Relaxed surfaces of MgAl18Hf3Zn2 (Pmm2)

Miller indices refer to the conventional cell with roughly a = 4.0 Å, b = 4.0 Å, c = 24.7 Å. A slab's termination, or an adsorbate's site, needn't be the most stable one. Unless it was free, the lattice is the bulk crystal's, which may come from another functional.

A (001) slab (18 Al, 3 Hf, 1 Mg and 2 Zn atoms), relaxed in RPBE with the first 12 atoms held:
24
Lattice="4.0487 0 0 0 4.056 0 0 0 38.1146" pbc="T T F"
Mg 0 0 5.914
Al 2.024 2.028 6.344
Al 2.024 0 8.344
Al 0 2.028 8.35
Hf 0 0 10.51
Al 2.024 2.028 10.519
Al 2.024 0 12.586
Zn 0 2.028 12.581
Hf 0 0 14.63
Al 2.024 2.028 14.713
Al 2.024 0 16.869
Al 0 2.028 16.868
Al 0 0 19.051
Hf 2.024 2.028 19.097
Al 2.024 0 21.212
Zn 0 2.028 21.22
Al 0 0 23.236
Al 2.024 2.028 23.201
Al 2.024 0 25.307
Al 0 2.028 25.304
Al 0 0 27.389
Al 2.024 2.028 27.388
Al 2.024 0 29.454
Al 0 2.028 29.456

A (001) slab with H added as an adsorbate (72 Al, 1 H, 12 Hf, 4 Mg and 8 Zn atoms), relaxed in RPBE with the first 48 atoms held:
97
Lattice="0 8.1119 0 -8.0974 -4.056 0 0 0 38.1146" pbc="T T F"
Al -4.049 -2.028 6.173
Al -6.073 0 6.174
Al -2.024 0 6.174
Al -4.049 2.028 6.173
Al 0 2.028 6.173
Al -6.073 4.056 6.174
Al -2.024 4.056 6.174
Al 0 6.084 6.173
Al -6.073 -2.028 8.238
Al -4.049 0 8.238
Al 0 0 8.238
Al -6.073 2.028 8.238
Al -2.024 2.028 8.238
Al -4.049 4.056 8.238
Al 0 4.056 8.238
Al -2.024 6.084 8.238
Al -4.049 -2.028 10.322
Al -6.073 0 10.319
Al -2.024 0 10.319
Al -4.049 2.028 10.322
Al 0 2.028 10.322
Al -6.073 4.056 10.319
Al -2.024 4.056 10.319
Al 0 6.084 10.322
Al -6.073 -2.028 12.386
Al -4.049 0 12.375
Al 0 0 12.375
Al -6.073 2.028 12.386
Al -2.024 2.028 12.386
Al -4.049 4.056 12.375
Al 0 4.056 12.375
Al -2.024 6.084 12.386
Zn -4.049 -2.028 14.386
Al -6.073 0 14.394
Al -2.024 0 14.394
Zn -4.049 2.028 14.386
Zn 0 2.028 14.386
Al -6.073 4.056 14.394
Al -2.024 4.056 14.394
Zn 0 6.084 14.386
Hf -6.073 -2.028 16.518
Hf -6.073 2.028 16.518
Hf -2.024 2.028 16.518
Hf -2.024 6.084 16.518
Al -4.049 0 16.565
Al 0 0 16.565
Al -4.049 4.056 16.565
Al 0 4.056 16.565
Al -4.048 -2.028 18.745
Al -6.073 0.001 18.743
Al -2.024 -0.001 18.744
Al -8.097 2.029 18.746
Al -4.05 2.028 18.745
Al 0 2.028 18.745
Al -6.073 4.056 18.743
Al -2.024 4.057 18.744
Al -6.072 -2.028 20.905
Al -6.072 2.028 20.91
Al -2.024 2.029 20.907
Al -2.024 6.084 20.909
Hf -8.096 -4.054 20.985
Hf -8.096 -0.001 20.982
Hf -4.05 0 20.982
Hf -4.05 4.056 20.983
Zn -8.095 -2.024 23.035
Zn -4.047 -2.027 23.035
Al -6.071 0 23.034
Al -2.027 0.002 23.032
Zn -4.044 2.028 23.038
Al -6.068 4.06 23.033
Al -2.023 4.056 23.033
Zn 0 6.082 23.031
Al -6.074 -2.031 25.11
Hf -8.093 0.003 25.115
Hf -4.05 0.001 25.118
Al -6.071 2.031 25.072
Al -2.024 2.028 25.079
Hf -8.096 4.055 25.098
Hf -4.044 4.057 25.114
Al -2.018 6.087 25.074
Al -0.011 2.026 27.243
Al -3.983 6.086 27.239
Al -2 0.011 27.26
Al -6.08 0.076 27.253
Al -4.021 2.034 27.258
Al -6.067 4.037 27.252
Al -2.008 4.068 27.26
Al -0.003 6.115 27.263
Al -6.038 -2.001 29.047
Al -1.932 2.026 29.256
Al -6.07 2.065 29.286
Al -2.042 6.155 29.297
Mg -4.007 0.106 29.628
Mg -3.95 4.002 29.61
Mg -0.046 4.152 29.632
Mg -8.023 -4.01 29.737
H -6.559 -2.541 30.538

A (001) slab with H added as an adsorbate (72 Al, 1 H, 12 Hf, 4 Mg and 8 Zn atoms), relaxed in RPBE with the first 48 atoms held:
97
Lattice="0 8.1119 0 -8.0974 -4.056 0 0 0 38.1146" pbc="T T F"
Al -4.049 -2.028 6.173
Al -6.073 0 6.174
Al -2.024 0 6.174
Al -4.049 2.028 6.173
Al 0 2.028 6.173
Al -6.073 4.056 6.174
Al -2.024 4.056 6.174
Al 0 6.084 6.173
Al -6.073 -2.028 8.238
Al -4.049 0 8.238
Al 0 0 8.238
Al -6.073 2.028 8.238
Al -2.024 2.028 8.238
Al -4.049 4.056 8.238
Al 0 4.056 8.238
Al -2.024 6.084 8.238
Al -4.049 -2.028 10.322
Al -6.073 0 10.319
Al -2.024 0 10.319
Al -4.049 2.028 10.322
Al 0 2.028 10.322
Al -6.073 4.056 10.319
Al -2.024 4.056 10.319
Al 0 6.084 10.322
Al -6.073 -2.028 12.386
Al -4.049 0 12.375
Al 0 0 12.375
Al -6.073 2.028 12.386
Al -2.024 2.028 12.386
Al -4.049 4.056 12.375
Al 0 4.056 12.375
Al -2.024 6.084 12.386
Zn -4.049 -2.028 14.386
Al -6.073 0 14.394
Al -2.024 0 14.394
Zn -4.049 2.028 14.386
Zn 0 2.028 14.386
Al -6.073 4.056 14.394
Al -2.024 4.056 14.394
Zn 0 6.084 14.386
Hf -6.073 -2.028 16.518
Hf -6.073 2.028 16.518
Hf -2.024 2.028 16.518
Hf -2.024 6.084 16.518
Al -4.049 0 16.565
Al 0 0 16.565
Al -4.049 4.056 16.565
Al 0 4.056 16.565
Al -4.048 -2.028 18.744
Al -6.073 0 18.743
Al -2.024 0 18.744
Al -8.096 2.028 18.745
Al -4.05 2.028 18.745
Al 0 2.028 18.744
Al -6.073 4.056 18.743
Al -2.024 4.056 18.744
Al -6.073 -2.028 20.905
Al -6.073 2.028 20.908
Al -2.024 2.028 20.907
Al -2.024 6.084 20.907
Hf -8.096 -4.055 20.983
Hf -8.096 -0.001 20.983
Hf -4.05 -0.001 20.983
Hf -4.05 4.057 20.983
Zn -8.095 -2.028 23.036
Zn -4.051 -2.028 23.036
Al -6.073 -0.001 23.034
Al -2.024 0 23.031
Zn -4.044 2.028 23.033
Al -6.073 4.057 23.034
Al -2.024 4.056 23.031
Zn -0.004 6.084 23.033
Al -6.073 -2.028 25.109
Hf -4.048 0.004 25.112
Al -6.072 2.028 25.069
Al -2.024 2.028 25.073
Hf -4.048 4.052 25.112
Hf 0 4.06 25.112
Al -2.024 6.084 25.072
Hf 0 8.108 25.112
Al -0.033 2.028 27.238
Al -4.013 6.084 27.237
Al -6.072 0.045 27.257
Al -2.024 0 27.257
Al -4.033 2.028 27.255
Al -6.072 4.011 27.257
Al -2.024 4.056 27.257
Al -0.015 6.084 27.255
Al -6.071 -2.028 29.023
Al -6.072 2.028 29.29
Al -1.925 2.028 29.272
Al -2.122 6.084 29.274
Mg -3.994 0.098 29.638
Mg -3.994 3.958 29.638
Mg -0.052 4.152 29.637
Mg -0.052 8.016 29.637
H -6.086 -2.028 30.658

A (001) slab with H added as an adsorbate (72 Al, 1 H, 12 Hf, 4 Mg and 8 Zn atoms), relaxed in RPBE with the first 48 atoms held:
97
Lattice="0 8.1119 0 -8.0974 -4.056 0 0 0 38.1146" pbc="T T F"
Mg -4.049 0 5.914
Mg 0 0 5.914
Mg -4.049 4.056 5.914
Mg 0 4.056 5.914
Al -6.073 -2.028 6.344
Al -6.073 2.028 6.344
Al -2.024 2.028 6.344
Al -2.024 6.084 6.344
Al -6.073 0 8.344
Al -2.024 0 8.344
Al -6.073 4.056 8.344
Al -2.024 4.056 8.344
Al -4.049 -2.028 8.35
Al -4.049 2.028 8.35
Al 0 2.028 8.35
Al 0 6.084 8.35
Al -6.073 -2.028 10.519
Hf -4.049 0 10.51
Hf 0 0 10.51
Al -6.073 2.028 10.519
Al -2.024 2.028 10.519
Hf -4.049 4.056 10.51
Hf 0 4.056 10.51
Al -2.024 6.084 10.519
Zn -4.049 -2.028 12.581
Al -6.073 0 12.586
Al -2.024 0 12.586
Zn -4.049 2.028 12.581
Zn 0 2.028 12.581
Al -6.073 4.056 12.586
Al -2.024 4.056 12.586
Zn 0 6.084 12.581
Hf -4.049 0 14.63
Hf 0 0 14.63
Hf -4.049 4.056 14.63
Hf 0 4.056 14.63
Al -6.073 -2.028 14.713
Al -6.073 2.028 14.713
Al -2.024 2.028 14.713
Al -2.024 6.084 14.713
Al -4.049 -2.028 16.868
Al -6.073 0 16.869
Al -2.024 0 16.869
Al -4.049 2.028 16.868
Al 0 2.028 16.868
Al -6.073 4.056 16.869
Al -2.024 4.056 16.869
Al 0 6.084 16.868
Al -4.049 0.001 19.041
Al -0.001 0 19.041
Al -4.051 4.057 19.042
Al -0.002 4.056 19.041
Hf -6.073 -2.027 19.099
Hf -6.075 2.027 19.098
Hf -2.026 2.029 19.099
Hf -2.026 6.085 19.101
Al -6.073 -0.003 21.223
Al -2.025 0.005 21.217
Zn -4.051 2.027 21.216
Zn -0.002 2.021 21.217
Al -6.074 4.059 21.217
Al -2.021 4.051 21.222
Zn -4.048 6.083 21.218
Zn -0.002 6.086 21.221
Al -6.076 -2.024 23.224
Al -4.041 -0.009 23.249
Al -6.069 2.021 23.224
Al -2.02 2.02 23.236
Al -4.049 4.057 23.249
Al -2.017 6.082 23.225
Al -8.094 -4.054 23.256
Al 0 4.055 23.253
Al -8.09 -2.031 25.325
Al -6.056 -0.001 25.302
Al -2.016 -0.012 25.329
Al -8.09 2.01 25.309
Al -4.033 2.026 25.313
Al -6.068 4.043 25.312
Al -2.017 4.051 25.316
Al -4.05 6.072 25.3
Al -6.051 -2.034 27.377
Al -8.079 -0.001 27.369
Al -4.05 -0.014 27.374
Al -6.066 2.019 27.375
Al -2.012 2.013 27.414
Al -4.036 4.039 27.38
Al -8.092 4.05 27.412
Al -2.023 6.063 27.371
Al -8.073 1.995 29.443
Al -4.056 2.004 29.441
Al -6.026 4.045 29.446
Al -2.014 4.054 29.438
Al -8.079 -2.028 29.472
Al -6.076 -0.03 29.459
Al -2.03 -0.03 29.478
Al -4.02 6.091 29.463
H -0.974 0.968 30.53

A (001) slab with N added as an adsorbate (72 Al, 12 Hf, 4 Mg, 1 N and 8 Zn atoms), relaxed in RPBE with the first 48 atoms held:
97
Lattice="0 8.1119 0 -8.0974 -4.056 0 0 0 38.1146" pbc="T T F"
Al -4.049 -2.028 6.173
Al -6.073 0 6.174
Al -2.024 0 6.174
Al -4.049 2.028 6.173
Al 0 2.028 6.173
Al -6.073 4.056 6.174
Al -2.024 4.056 6.174
Al 0 6.084 6.173
Al -6.073 -2.028 8.238
Al -4.049 0 8.238
Al 0 0 8.238
Al -6.073 2.028 8.238
Al -2.024 2.028 8.238
Al -4.049 4.056 8.238
Al 0 4.056 8.238
Al -2.024 6.084 8.238
Al -4.049 -2.028 10.322
Al -6.073 0 10.319
Al -2.024 0 10.319
Al -4.049 2.028 10.322
Al 0 2.028 10.322
Al -6.073 4.056 10.319
Al -2.024 4.056 10.319
Al 0 6.084 10.322
Al -6.073 -2.028 12.386
Al -4.049 0 12.375
Al 0 0 12.375
Al -6.073 2.028 12.386
Al -2.024 2.028 12.386
Al -4.049 4.056 12.375
Al 0 4.056 12.375
Al -2.024 6.084 12.386
Zn -4.049 -2.028 14.386
Al -6.073 0 14.394
Al -2.024 0 14.394
Zn -4.049 2.028 14.386
Zn 0 2.028 14.386
Al -6.073 4.056 14.394
Al -2.024 4.056 14.394
Zn 0 6.084 14.386
Hf -6.073 -2.028 16.518
Hf -6.073 2.028 16.518
Hf -2.024 2.028 16.518
Hf -2.024 6.084 16.518
Al -4.049 0 16.565
Al 0 0 16.565
Al -4.049 4.056 16.565
Al 0 4.056 16.565
Al -4.049 -2.028 18.748
Al -6.074 0.001 18.746
Al -2.024 0.001 18.746
Al -4.049 2.028 18.748
Al 0 2.028 18.746
Al -6.074 4.055 18.746
Al -2.024 4.055 18.746
Al 0 6.084 18.746
Al -6.073 -2.028 20.908
Al -6.072 2.028 20.92
Al -2.026 2.028 20.92
Al -2.024 6.084 20.908
Hf -4.049 0 20.985
Hf 0 0 20.981
Hf -4.049 4.056 20.985
Hf 0 4.056 20.981
Zn -8.096 -2.028 23.024
Zn -4.049 -2.028 23.043
Al -6.065 -0.002 23.035
Al -2.033 -0.002 23.035
Al -6.065 4.058 23.035
Al -2.033 4.058 23.035
Zn -0.002 6.084 23.024
Zn -4.049 2.028 23.06
Al -6.09 -2.028 25.103
Hf -4.049 -0.021 25.146
Hf 0 0 25.08
Al -6.07 2.028 25.111
Al -2.028 2.028 25.111
Hf -4.049 4.077 25.146
Hf 0 4.056 25.08
Al -2.008 6.084 25.103
Al -8.086 -2.028 27.241
Al -6.13 -0.004 27.239
Al -1.968 -0.004 27.239
Al -6.13 4.059 27.239
Al -1.968 4.059 27.239
Al -0.012 6.084 27.241
Al -4.049 -2.028 27.284
Al -4.049 2.028 27.264
Al -6.136 2.028 29.24
Al -1.962 2.028 29.24
Al -6.054 -2.028 29.319
N -4.049 -2.028 29.296
Al -2.044 6.084 29.319
Mg -4.049 0.116 29.616
Mg -4.049 3.939 29.616
Mg 0 0 29.802
Mg 0 4.056 29.802
